Relaxed point defects in SmBS3 (Pna21)

Each is one defect in a periodic cell, named by the atoms that it adds and removes. Nearby atoms may have rearranged, and its site needn't be the most stable one. Unless it was free, the lattice is the bulk crystal's, which may come from another functional.

Sm in place of one S atom (B12S35Sm13, charge +2, atomic moments summing to 0.5 μB), loosely relaxed in r2SCAN:
60
Lattice="7.3896 -6.0803 0 0 -6.0803 8.8529 -7.3896 -6.0803 -8.8529" pbc="T T T"
S -1.413 -11.416 -7.173
S -2.442 -8 -6.295
S -6.06 -7.108 -6.213
Sm -0.379 -9.558 -5.465
Sm -1.006 -6.134 -4.47
S -3.697 -5.257 -4.457
Sm -4.508 -8.682 -4.418
Sm -0.798 -12.968 -4.227
S -3.303 -11.319 -4.184
B -1.675 -10.483 -3.358
S -1.848 -8.558 -3.15
B 2.607 -11.433 -3.024
B -4.613 -11.488 -2.883
B -1.096 -3.539 -2.865
S 1.629 -12.946 -2.681
S 1.378 -6.87 -2.727
S -2.142 -2.1 -2.577
S 2.32 -10.024 -1.922
S -1.376 -11.378 -1.753
S -4.886 -10.089 -1.774
S -1.367 -5.017 -1.83
Sm -2.591 -9.356 -0.192
Sm -2.868 -15.748 -0.07
Sm -6.378 -11.889 -0.066
Sm 0.844 -11.752 -0.125
S -0.098 -14.435 -0.021
S -3.745 -13.025 -0.043
Sm 4.501 -9.487 -0.025
S 0.06 -8.381 -0.014
S -3.713 -6.709 0.008
Sm 0.822 -5.631 -0.008
S 3.692 -6.675 0.087
S 0.011 -2.419 0.097
B -2.627 -12.736 1.306
B 1.028 -14.518 1.373
B -2.618 -6.635 1.442
B 1.096 -8.496 1.459
B 4.745 -6.712 1.529
B 1.108 -2.468 1.529
S -1.588 -11.288 1.635
S 2.128 -9.976 1.727
S 2.041 -15.975 1.802
S -1.541 -5.204 1.759
S 2.199 -3.896 1.815
S -2.336 -8.084 2.503
S 4.931 -8.116 2.638
S 1.349 -7.09 2.587
S 1.128 -13.247 2.717
Sm 2.999 -14.579 4.408
Sm 2.77 -8.913 4.362
Sm -0.807 -6.498 4.371
S 3.718 -11.621 4.518
S -0.044 -9.583 4.511
S 0.075 -3.701 4.523
B 2.567 -11.608 5.919
B 6.344 -9.834 5.935
S 1.686 -6.846 6.053
S 5.081 -8.532 6.175
S 2.343 -10.157 7.009
S 6.203 -11.239 7.056

Sm in place of one S atom (B12S35Sm13, charge +4, atomic moments summing to 0.5 μB), loosely relaxed in r2SCAN:
60
Lattice="7.3896 -6.0803 0 0 -6.0803 8.8529 -7.3896 -6.0803 -8.8529" pbc="T T T"
S -1.633 -11.326 -7.424
S -2.481 -7.957 -6.362
S -6.119 -7.027 -6.425
Sm -0.918 -12.723 -4.794
Sm -0.985 -6.348 -4.765
Sm 2.86 -8.746 -4.601
S -0.364 -9.967 -4.545
Sm -4.679 -8.469 -4.466
S -3.788 -5.449 -4.397
S -3.3 -11.148 -4.169
B -1.841 -10.074 -3.33
B 2.448 -11.526 -3.036
B -0.766 -3.879 -2.951
B -4.648 -11.447 -2.916
S -2.27 -14.303 -2.818
S -2.439 -8.261 -2.843
S 1.275 -12.866 -2.735
S -1.934 -2.547 -2.651
Sm 0.171 -8.469 -2.244
S -5.142 -10.05 -1.882
S 2.379 -10.061 -1.891
S -0.839 -5.419 -1.944
S -1.303 -10.842 -1.643
S 3.652 -6.894 -0.494
Sm -6.546 -11.841 -0.137
Sm 4.673 -9.739 -0.117
Sm -2.767 -15.235 -0.045
S -0.029 -14.498 -0.034
S -3.739 -12.608 -0.04
Sm 0.835 -11.85 -0.022
Sm -3.04 -9.41 -0.029
S -3.657 -6.561 0.013
S 0.129 -2.57 -0.027
Sm 0.95 -5.413 0.317
S -0.042 -8.098 0.383
B 4.708 -6.656 1.037
B 1.005 -14.602 1.44
B -2.674 -12.582 1.408
B 1.171 -2.476 1.445
B -2.637 -6.593 1.51
B 1.262 -8.411 1.616
S -1.546 -11.171 1.658
S -5.324 -9.97 1.699
S 2.182 -9.965 1.671
S -1.535 -5.205 1.917
S 2.356 -3.776 1.909
S 4.814 -8.037 2.212
S -2.452 -8.077 2.54
S 1.268 -13.181 2.557
S 1.602 -7.047 2.742
S 0.18 -9.843 4.377
Sm 2.868 -9.156 4.448
Sm -0.795 -6.62 4.402
S -0.048 -3.696 4.439
S 3.717 -12.103 5.011
B 6.172 -9.67 5.766
S 1.735 -6.874 6.041
B 3.934 -11.628 6.835
S 5.915 -11.14 6.918
S 2.669 -10.276 7.189

Sm in place of one S atom (B12S35Sm13, charge +6, atomic moments summing to 0.7 μB), relaxed in r2SCAN:
60
Lattice="7.3896 -6.0803 0 0 -6.0803 8.8529 -7.3896 -6.0803 -8.8529" pbc="T T T"
S -1.616 -11.315 -7.378
S -2.489 -7.919 -6.376
S -6.106 -7.033 -6.44
Sm -0.947 -12.897 -4.815
Sm -1.226 -6.115 -4.793
Sm -4.717 -8.5 -4.476
S -0.378 -10.147 -4.397
S -3.927 -5.482 -4.432
S -3.346 -11.174 -4.183
B -1.976 -10.058 -3.363
B 2.378 -11.518 -3.011
B -0.727 -3.85 -2.953
B -4.686 -11.45 -2.919
S -2.44 -8.242 -2.883
S -2.293 -14.306 -2.774
S 1.281 -12.9 -2.675
S -1.908 -2.528 -2.643
Sm 0.209 -8.355 -2.295
S -0.831 -5.428 -1.998
S -5.173 -10.04 -1.891
S 2.357 -10.009 -1.932
S -1.22 -10.827 -1.758
S 3.674 -6.88 -0.464
S -3.675 -12.553 -0.103
Sm -6.549 -11.84 -0.127
Sm 4.656 -9.712 -0.108
Sm -3.054 -9.409 -0.089
Sm -2.766 -15.249 -0.036
Sm 0.881 -11.861 0.003
S -3.679 -6.567 0.03
S 0.129 -2.577 -0.036
S 0.014 -14.481 0.099
S 0.001 -8.097 0.263
Sm 0.947 -5.391 0.305
B 4.713 -6.637 1.072
B -2.617 -12.562 1.348
B 1.179 -2.487 1.432
B -2.595 -6.564 1.48
B 0.987 -14.634 1.612
S -1.484 -11.135 1.557
B 1.261 -8.441 1.556
S -5.263 -9.961 1.75
S 2.18 -9.991 1.666
S -1.531 -5.166 1.899
S 2.37 -3.784 1.899
S 4.776 -8.056 2.207
S -2.27 -8.078 2.45
S 1.576 -7.077 2.686
S 1.124 -13.341 2.917
Sm 3.205 -14.841 4.169
S 0.184 -9.8 4.359
Sm -0.76 -6.594 4.39
S -0.085 -3.663 4.437
Sm 2.855 -9.147 4.455
S 3.653 -12.166 5.064
B 6.151 -9.667 5.793
S 1.711 -6.88 6.042
B 3.937 -11.647 6.87
S 5.916 -11.151 6.921
S 2.681 -10.274 7.195

Sm in place of one S atom (B12S35Sm13, charge -2, atomic moments summing to 0.5 μB), loosely relaxed in r2SCAN:
60
Lattice="7.3896 -6.0803 0 0 -6.0803 8.8529 -7.3896 -6.0803 -8.8529" pbc="T T T"
S -1.731 -11.299 -7.184
S -2.535 -8.122 -6.354
S -6.189 -6.976 -6.297
Sm -0.801 -6.724 -4.565
Sm -1.024 -12.469 -4.528
S -3.73 -11.259 -4.435
S -0.176 -9.709 -4.419
Sm -4.631 -8.534 -4.428
Sm 2.637 -9.458 -4.322
S -3.493 -5.778 -4.285
S 1.751 -6.935 -3.251
B 2.561 -11.562 -3.034
B -4.775 -11.411 -2.98
B -0.99 -3.76 -3
B -1.194 -9.723 -2.918
S 1.279 -12.905 -2.809
S -2.112 -2.354 -2.759
S -2.226 -14.34 -2.743
S -2.197 -8.263 -2.611
S -1.44 -11.155 -1.852
S -5.012 -10.01 -1.825
S -1.134 -5.143 -1.818
S 2.533 -10.253 -1.695
Sm 0.77 -11.834 -0.192
Sm -2.92 -15.433 -0.092
Sm 4.711 -9.603 -0.067
S 3.662 -6.945 -0.078
Sm 1 -5.852 -0.08
S -0.086 -2.066 -0.053
S -0.247 -14.461 0.024
Sm -2.83 -9.492 0.027
S 0.067 -8.587 0.015
S -3.812 -12.641 0.069
Sm -6.596 -11.469 0.051
S -3.63 -6.755 0.082
B 0.842 -14.028 1.44
B -2.416 -6.709 1.438
B 4.682 -6.74 1.396
B 0.971 -2.281 1.37
B -2.679 -12.711 1.465
B 1.1 -8.649 1.487
S 2.012 -3.759 1.639
S 2.074 -15.52 1.732
S -1.269 -5.288 1.674
S -1.481 -11.378 1.75
S 2.174 -10.117 1.753
S -2.308 -8.105 2.645
S 4.908 -8.097 2.582
S 1.369 -7.219 2.574
Sm 2.628 -12.815 2.734
S 0.044 -9.968 4.392
Sm -0.744 -6.49 4.441
S 4.167 -11.226 4.459
Sm 2.727 -8.877 4.491
S 0.03 -3.694 4.482
B 2.77 -11.463 5.632
B 6.298 -9.684 5.885
S 1.59 -6.806 6.181
S 6.086 -11.086 7.046
S 2.418 -10.241 6.984

B in place of one S atom (B13S35Sm12, charge +1), loosely relaxed in r2SCAN:
60
Lattice="7.3896 -6.0803 0 0 -6.0803 8.8529 -7.3896 -6.0803 -8.8529" pbc="T T T"
S -1.443 -11.377 -7.168
S -5.945 -7.103 -6.269
S -2.139 -8.149 -6.224
B -0.268 -8.481 -5.855
Sm -0.8 -12.659 -4.54
S -0.027 -9.798 -4.52
Sm -4.531 -8.865 -4.451
Sm 2.753 -8.563 -4.549
S -3.618 -5.181 -4.525
S -3.627 -11.567 -4.386
Sm -0.922 -6.179 -4.433
B 2.7 -11.453 -3.097
B -1.096 -9.644 -3.05
B -4.7 -11.604 -2.94
B -1.111 -3.5 -2.91
S -2.156 -14.402 -2.762
S 1.665 -12.935 -2.821
S -2.177 -8.227 -2.758
S 1.373 -6.855 -2.74
S -2.234 -2.103 -2.67
S -1.24 -11.09 -1.962
S 2.403 -10.055 -1.956
S -4.926 -10.168 -1.827
S -1.334 -4.949 -1.821
Sm 0.944 -11.747 -0.231
Sm -2.727 -15.615 -0.132
S -0.061 -14.362 -0.025
Sm -6.407 -11.808 0.004
Sm -2.778 -9.501 -0.039
Sm 4.526 -9.438 -0.048
S -0.037 -8.376 -0.012
S 3.685 -6.697 0.007
Sm 0.862 -5.623 -0.035
S -3.54 -12.836 0.135
S -3.791 -6.781 0.065
S 0.06 -2.398 0.07
B -2.273 -12.806 1.406
B 1.048 -8.508 1.418
B 4.782 -6.68 1.426
B -2.65 -6.666 1.452
B 1.185 -2.443 1.472
B 0.593 -14.825 1.636
S 2.151 -15.832 1.696
S -1.23 -11.338 1.674
S 2.118 -9.97 1.673
S -1.565 -5.23 1.706
S 2.312 -3.858 1.703
S 4.98 -8.115 2.532
S 1.315 -7.093 2.54
S -2.389 -8.099 2.557
S 3.605 -11.607 4.375
Sm 2.833 -8.741 4.354
Sm -0.825 -6.487 4.356
S 0.075 -3.687 4.421
S -0.004 -9.58 4.514
B 2.557 -11.577 5.843
B 6.384 -9.722 5.863
S 1.582 -6.935 6.188
S 6.201 -11.133 6.991
S 2.448 -10.156 6.969

B in place of one S atom (B13S35Sm12, charge +3), relaxed in r2SCAN:
60
Lattice="7.3896 -6.0803 0 0 -6.0803 8.8529 -7.3896 -6.0803 -8.8529" pbc="T T T"
S -1.481 -11.355 -7.065
S -2.398 -8.088 -6.299
S -6.068 -7.1 -6.254
Sm -1.023 -6.271 -4.618
Sm -0.941 -12.833 -4.521
Sm -4.545 -8.841 -4.477
S -3.623 -11.562 -4.396
S -3.782 -5.254 -4.389
B 2.432 -11.46 -3.072
B -4.751 -11.65 -3.01
S -2.074 -8.325 -2.962
S 1.337 -7.2 -3.033
B -1.083 -3.593 -3.003
S 1.481 -12.958 -2.769
S -2.199 -2.175 -2.767
B -0.714 -9.405 -2.471
S -1.16 -11.084 -1.93
S -5.034 -10.199 -1.921
B 0.78 -8.766 -1.935
S -1.3 -5.016 -1.902
S 2.233 -10.036 -1.792
Sm -2.89 -9.566 -0.218
S 0.114 -8.195 -0.194
Sm -2.841 -15.708 -0.07
S -0.056 -14.696 -0.056
S -3.742 -12.938 -0.059
Sm 0.846 -12.018 -0.061
Sm -6.514 -11.846 -0.09
Sm 4.581 -9.373 -0.103
S -3.724 -6.788 -0.139
S 3.686 -6.633 0.016
S 0.033 -2.455 0.046
Sm 0.76 -5.4 0.088
B 1.201 -8.487 1.298
B -2.632 -6.652 1.282
B 1.015 -14.727 1.385
B -2.651 -12.809 1.363
B 4.748 -6.651 1.472
B 1.121 -2.439 1.496
S -1.569 -11.34 1.572
S 2.122 -9.998 1.589
S -5.184 -9.996 1.659
S -1.664 -5.173 1.694
S 2.238 -3.855 1.783
S -2.228 -8.099 2.318
S 1.155 -13.311 2.523
S 4.885 -8.148 2.508
S 1.293 -7.115 2.466
Sm 3.101 -14.663 4.045
Sm 2.747 -8.851 4.335
Sm -0.834 -6.473 4.328
S 3.61 -11.711 4.423
S -0.032 -9.709 4.378
S -0.037 -3.642 4.428
B 2.569 -11.788 5.88
B 6.264 -9.765 5.865
S 5.081 -8.394 6.127
S 1.511 -6.985 6.09
S 6.097 -11.21 6.942
S 2.329 -10.351 6.925

B in place of one S atom (B13S35Sm12, charge +5), relaxed in r2SCAN:
60
Lattice="7.3896 -6.0803 0 0 -6.0803 8.8529 -7.3896 -6.0803 -8.8529" pbc="T T T"
S -1.615 -11.198 -7.353
S -2.563 -8.032 -6.395
S -6.217 -7.103 -6.341
Sm -0.865 -6.772 -4.778
Sm -0.934 -12.372 -4.57
Sm 2.819 -9.054 -4.613
S -0.048 -9.6 -4.461
S -3.748 -11.574 -4.406
Sm -4.643 -8.644 -4.43
S -3.652 -5.616 -4.338
B -0.678 -3.923 -3.09
B -4.846 -11.585 -2.966
B 2.561 -11.612 -2.973
B -1.12 -9.639 -2.986
S -2.237 -14.308 -2.786
S -2.282 -8.265 -2.777
S -1.913 -2.698 -2.81
S 1.359 -12.963 -2.747
S -0.38 -5.534 -2.21
S -1.288 -11.07 -1.896
S -5.095 -10.154 -1.888
S 2.343 -10.108 -1.942
B 3.729 -5.677 -1.774
S 3.604 -6.879 -0.247
Sm -2.739 -15.186 -0.071
Sm -6.57 -11.864 -0.072
Sm 0.873 -11.779 -0.109
Sm 4.487 -9.691 -0.083
Sm -2.841 -9.482 -0.142
S -0.007 -8.232 -0.09
S -3.585 -6.602 -0.068
S -0.004 -14.522 -0.047
S -3.703 -12.574 -0.023
S -0.03 -2.617 0.01
Sm 0.7 -5.497 0.415
B 4.763 -6.561 1.178
B 1.039 -8.488 1.336
B 1.099 -14.628 1.385
B -2.653 -12.588 1.44
B -2.677 -6.646 1.49
B 1.045 -2.516 1.475
S -5.251 -10.015 1.625
S 2.171 -9.881 1.634
S -1.465 -11.243 1.734
S 2.271 -3.81 1.851
S -1.722 -5.161 1.964
S 4.964 -7.956 2.314
S 1.413 -13.2 2.487
S -2.457 -8.091 2.581
S 1.19 -7.126 2.588
Sm 2.984 -8.332 4.216
Sm -0.873 -6.551 4.361
S 0.661 -10.131 4.499
S -0.094 -3.862 4.532
S 2.835 -12.46 5.521
B 6.032 -9.769 5.745
B 1.458 -11.189 5.902
S 1.425 -6.953 6.148
S 5.628 -11.297 6.827
S 2.493 -10.281 7.263

B in place of one S atom (B13S35Sm12, charge -1), loosely relaxed in r2SCAN:
60
Lattice="7.3896 -6.0803 0 0 -6.0803 8.8529 -7.3896 -6.0803 -8.8529" pbc="T T T"
S -1.522 -11.271 -7.146
S -2.37 -8.088 -6.285
S -6.103 -7.095 -6.296
Sm -0.841 -12.325 -4.462
Sm -4.596 -8.758 -4.51
S -3.715 -11.573 -4.381
Sm 2.64 -8.923 -4.436
Sm -0.853 -6.452 -4.392
S -3.669 -5.486 -4.385
B 0.2 -9.857 -4.138
B -1.04 -9.589 -3.169
B -4.809 -11.578 -2.955
B 2.567 -11.609 -2.999
B -1.107 -3.61 -2.96
S -2.318 -8.302 -2.85
S -2.063 -14.337 -2.727
S 1.479 -13.051 -2.734
S 1.615 -6.815 -2.715
S -2.246 -2.218 -2.701
S -1.109 -10.987 -1.905
S -4.994 -10.16 -1.837
S 2.365 -10.206 -1.833
S -1.326 -5.035 -1.835
Sm -2.765 -15.529 -0.091
Sm -6.54 -11.784 -0.052
Sm -2.761 -9.546 -0.113
Sm 0.875 -5.638 -0.088
S 0.006 -14.561 0.02
S -3.636 -12.777 0
Sm 0.887 -11.856 -0.049
Sm 4.534 -9.456 -0.047
S -0.046 -8.327 -0.045
S -3.763 -6.842 -0.018
S 3.679 -6.72 0.03
S -0.034 -2.381 0.023
B -2.558 -12.747 1.448
B 1.02 -8.47 1.395
B -2.679 -6.718 1.421
B 1.071 -2.43 1.445
B 1.082 -14.666 1.465
B 4.778 -6.638 1.455
S -1.45 -11.324 1.717
S -5.178 -9.993 1.663
S 2.107 -9.912 1.679
S -1.595 -5.268 1.662
S 2.21 -3.836 1.672
S 1.25 -7.067 2.54
S 1.239 -13.289 2.646
S -2.483 -8.108 2.563
S 5.018 -8.058 2.56
Sm -0.941 -6.497 4.347
S 3.76 -11.314 4.418
Sm 2.864 -8.615 4.366
S 0.046 -3.823 4.413
S 0.004 -9.74 4.482
B 6.355 -9.736 5.843
B 2.687 -11.453 5.853
S 1.454 -6.904 6.159
S 6.082 -11.123 7.002
S 2.437 -10.053 6.999

B in place of one S atom (B13S35Sm12, charge -3), loosely relaxed in r2SCAN:
60
Lattice="7.3896 -6.0803 0 0 -6.0803 8.8529 -7.3896 -6.0803 -8.8529" pbc="T T T"
S -1.58 -11.271 -7.177
S -2.419 -8.075 -6.253
S -6.245 -7.113 -6.337
Sm 2.839 -9.02 -4.537
Sm -0.952 -12.255 -4.397
S -3.723 -11.295 -4.395
Sm -4.629 -8.447 -4.396
S -4.037 -5.538 -4.33
Sm -0.43 -7.473 -4.225
B 0.456 -9.892 -3.864
B 1.722 -11.162 -3.31
B -1.009 -3.645 -3.053
B -4.783 -11.419 -2.956
B -0.886 -9.819 -2.947
S -2.123 -14.361 -2.754
S -2.241 -2.319 -2.752
S 1.152 -12.929 -2.743
S -2.283 -8.495 -2.694
S 1.901 -6.915 -2.705
S -1.164 -5.141 -2.036
S -5.081 -10.053 -1.792
S -1.352 -11.168 -1.733
S 2.283 -10.125 -1.713
Sm 4.513 -9.67 -0.197
Sm -2.808 -15.466 -0.076
Sm -6.574 -11.773 -0.065
Sm 0.838 -11.786 -0.054
Sm -2.834 -9.538 -0.056
S -3.666 -6.716 -0.081
Sm 0.939 -5.675 -0.14
S -0.079 -2.347 -0.071
S -0.052 -8.322 0.009
S 3.702 -6.848 0.005
S -0.039 -14.534 0.055
S -3.701 -12.756 0.104
B 1.109 -14.632 1.443
B 1.073 -8.437 1.408
B -2.595 -6.667 1.365
B 4.772 -6.688 1.438
B 0.996 -2.429 1.371
B -2.577 -12.678 1.534
S -1.467 -5.258 1.629
S 2.163 -3.803 1.626
S -5.223 -10.01 1.658
S 2.136 -9.883 1.7
S -1.474 -11.272 1.77
S 1.421 -13.204 2.51
S -2.442 -8.048 2.524
S 1.342 -7.006 2.519
S 5.033 -8.036 2.614
S 3.847 -11.284 4.363
S 0.109 -9.469 4.436
Sm 2.864 -8.642 4.35
Sm -0.831 -6.589 4.369
S 0.05 -3.86 4.426
B 2.804 -11.47 5.808
B 6.32 -9.752 5.812
S 1.596 -6.83 6.174
S 6.053 -11.132 6.992
S 2.463 -10.085 6.955

B in place of one S atom (B13S35Sm12, charge +2, atomic moments summing to 0.5 μB), loosely relaxed in r2SCAN:
60
Lattice="7.3896 -6.0803 0 0 -6.0803 8.8529 -7.3896 -6.0803 -8.8529" pbc="T T T"
S -1.442 -11.369 -7.172
S -5.933 -7.089 -6.277
S -2.191 -8.142 -6.185
B -0.396 -8.632 -5.919
Sm -0.795 -12.682 -4.547
S 0.001 -9.77 -4.496
Sm 2.89 -8.57 -4.487
S -3.622 -5.207 -4.526
S -3.619 -11.552 -4.383
Sm -4.577 -8.878 -4.438
Sm -0.981 -6.133 -4.376
B 2.7 -11.46 -3.085
B -1.134 -9.629 -3.049
B -4.694 -11.602 -2.937
B -1.085 -3.495 -2.899
S 1.653 -12.927 -2.804
S 1.353 -6.873 -2.797
S -2.184 -14.396 -2.749
S -2.197 -8.211 -2.75
S -2.192 -2.084 -2.657
S -1.244 -11.074 -1.97
S 2.429 -10.043 -1.963
S -4.932 -10.169 -1.817
S -1.332 -4.946 -1.815
Sm 0.943 -11.691 -0.252
Sm -2.773 -15.659 -0.148
S -0.094 -14.352 -0.027
Sm -6.407 -11.822 -0.005
Sm -2.764 -9.495 -0.036
Sm 4.556 -9.434 -0.036
S -0.009 -8.409 -0.017
S 3.691 -6.677 -0.002
Sm 0.862 -5.647 -0.03
S -3.526 -12.845 0.116
S -3.791 -6.771 0.078
S 0.063 -2.38 0.063
B -2.256 -12.825 1.37
B 1.067 -8.521 1.424
B 4.778 -6.668 1.426
B -2.635 -6.66 1.453
B 1.185 -2.435 1.466
B 0.576 -14.837 1.594
S 2.148 -15.765 1.726
S -1.211 -11.371 1.693
S 2.145 -9.978 1.681
S -1.547 -5.225 1.709
S 2.293 -3.863 1.707
S -2.345 -8.102 2.546
S 4.97 -8.108 2.526
S 1.331 -7.1 2.537
S 3.619 -11.628 4.37
Sm 2.836 -8.742 4.358
Sm -0.799 -6.465 4.352
S 0.05 -3.638 4.419
S 0 -9.596 4.511
B 2.549 -11.593 5.821
B 6.369 -9.703 5.871
S 1.587 -6.934 6.184
S 6.209 -11.125 6.986
S 2.425 -10.179 6.953

B in place of one S atom (B13S35Sm12, charge +4, atomic moments summing to 0.7 μB), relaxed in r2SCAN:
60
Lattice="7.3896 -6.0803 0 0 -6.0803 8.8529 -7.3896 -6.0803 -8.8529" pbc="T T T"
S -1.478 -11.352 -7.062
S -2.393 -8.072 -6.324
S -6.055 -7.069 -6.297
Sm -0.902 -12.9 -4.554
Sm -1.008 -6.271 -4.627
Sm -4.545 -8.688 -4.497
S -3.796 -5.312 -4.366
S -3.473 -11.379 -4.26
B -4.742 -11.593 -2.994
B 2.414 -11.471 -3.046
S -2.067 -8.299 -2.981
S 1.317 -7.242 -3.033
B -1.095 -3.601 -2.99
S -2.21 -2.183 -2.762
S 1.445 -12.956 -2.744
B -0.749 -9.414 -2.492
S -1.2 -11.1 -2.004
S -5.045 -10.155 -1.912
B 0.754 -8.786 -1.911
S -1.299 -5.026 -1.893
S 2.218 -10.044 -1.775
Sm -2.888 -9.521 -0.196
S 0.096 -8.218 -0.171
Sm -2.838 -15.734 -0.094
S -0.043 -14.721 -0.062
S -3.733 -12.937 -0.084
Sm -6.515 -11.833 -0.105
Sm 4.584 -9.367 -0.092
S -3.726 -6.769 -0.137
Sm 0.839 -12.042 -0.036
S 3.69 -6.618 0.006
S 0.058 -2.459 0.034
Sm 0.752 -5.414 0.111
B -2.641 -12.797 1.335
B 1.208 -8.494 1.312
B -2.639 -6.633 1.291
B 1.026 -14.748 1.382
B 4.736 -6.633 1.473
B 1.14 -2.442 1.488
S -1.559 -11.331 1.554
S -5.161 -10.008 1.648
S 2.119 -10.013 1.588
S -1.668 -5.159 1.719
S 2.246 -3.86 1.811
S -2.239 -8.09 2.317
S 1.156 -13.334 2.522
S 4.828 -8.114 2.537
S 1.319 -7.123 2.484
Sm 3.086 -14.703 4.051
Sm 2.72 -8.981 4.326
Sm -0.832 -6.473 4.322
S 3.593 -11.768 4.435
S -0.061 -9.698 4.374
S -0.014 -3.622 4.421
B 6.27 -9.759 5.848
B 2.55 -11.831 5.892
S 1.569 -6.957 6.022
S 5.061 -8.413 6.107
S 6.112 -11.214 6.919
S 2.305 -10.381 6.92
